Relaxed structures: In0.75Al0.25As/AlAs0.375Sb0.625 on In0.75Al0.25As(001)

Each layer is strained to the substrate's lattice, and an alloy is one quasirandom cell.

A superlattice of the two layers (Al29As35In19Sb13), relaxed in r2SCAN:
96
Lattice="8.4584 0 0 0 8.4584 0 0 0 35.8116" pbc="T T T"
In 4.195 0.002 0.584
Al 4.196 4.221 0.603
In 0.035 0.07 0.703
In 0.034 4.167 0.708
As 6.302 0.011 2.146
As 2.257 4.228 2.137
As 6.206 4.22 2.059
As 2.16 0.001 2.227
In 2.204 2.136 3.728
In 6.254 2.135 3.679
In 2.186 6.322 3.749
In 6.279 6.324 3.665
As 8.446 2.127 5.124
As 8.431 6.336 5.169
As 4.244 2.118 5.384
As 4.269 6.343 5.392
Al 4.252 0.014 6.724
In 8.429 0.023 6.697
Al 4.253 4.218 6.719
In 8.429 4.211 6.697
As 2.219 0 8.114
As 2.212 4.231 8.089
As 6.231 0.102 8.207
As 6.241 4.13 8.182
Al 6.29 2.133 9.647
In 6.287 6.331 9.645
In 2.174 2.13 9.661
In 2.18 6.329 9.662
As 8.352 2.116 11.017
As 8.453 6.347 11.108
As 4.346 2.215 11.191
As 4.245 6.247 11.29
In 8.42 0.024 12.622
In 8.423 4.21 12.622
In 4.27 0.026 12.685
Al 4.267 4.207 12.678
As 2.201 4.208 14.04
As 2.097 0.015 14.139
As 6.259 4.228 14.158
As 6.366 8.457 14.259
In 2.133 6.315 15.63
In 2.111 2.14 15.655
In 6.348 2.14 15.772
In 6.336 6.316 15.78
As 0.055 2.133 17.297
As 4.174 2.119 17.271
As 0.068 6.322 17.277
As 4.169 6.337 17.3
Al 4.114 0.02 18.596
Al 0.125 4.234 18.636
Al 4.113 4.207 18.608
Al 0.125 8.451 18.601
Sb 6.339 0.011 20.04
As 2.128 0.012 20.078
As 2.133 4.214 20.095
Sb 6.334 4.216 20.056
Al 2.191 6.345 21.429
Al 2.124 2.111 21.487
Al 6.343 2.11 21.635
Al 6.239 6.346 21.584
As 0.034 2.113 22.92
As 4.199 2.112 22.92
As 4.179 6.345 22.936
Sb 0.025 6.344 22.99
Al 4.211 0.007 24.288
Al 4.211 4.22 24.29
Al 0.011 0.138 24.411
Al 0.011 4.09 24.412
Sb 2.153 0.045 25.931
Sb 6.301 0.042 25.935
Sb 2.151 4.183 25.938
Sb 6.303 4.185 25.941
Al 2.116 6.347 27.436
Al 6.346 6.347 27.483
Al 2.231 2.109 27.564
Al 6.213 2.11 27.604
Sb 0.024 2.101 29.047
Sb 4.201 6.347 29.042
As 4.19 2.109 29.052
Sb 0.035 6.356 29.055
Al 4.129 0.114 30.521
Al 4.13 4.113 30.505
Al 0.123 4.222 30.616
Al 0.118 0.007 30.666
As 2.165 4.19 32.02
Sb 6.318 4.187 32.009
As 2.182 0.037 32.064
Sb 6.296 0.04 32.06
Al 2.25 6.323 33.358
Al 2.141 2.135 33.479
Al 6.18 6.32 33.535
Al 6.335 2.138 33.662
Sb 0.032 6.345 34.816
As 0.053 2.121 34.874
As 4.188 2.219 34.937
As 4.165 6.236 34.936
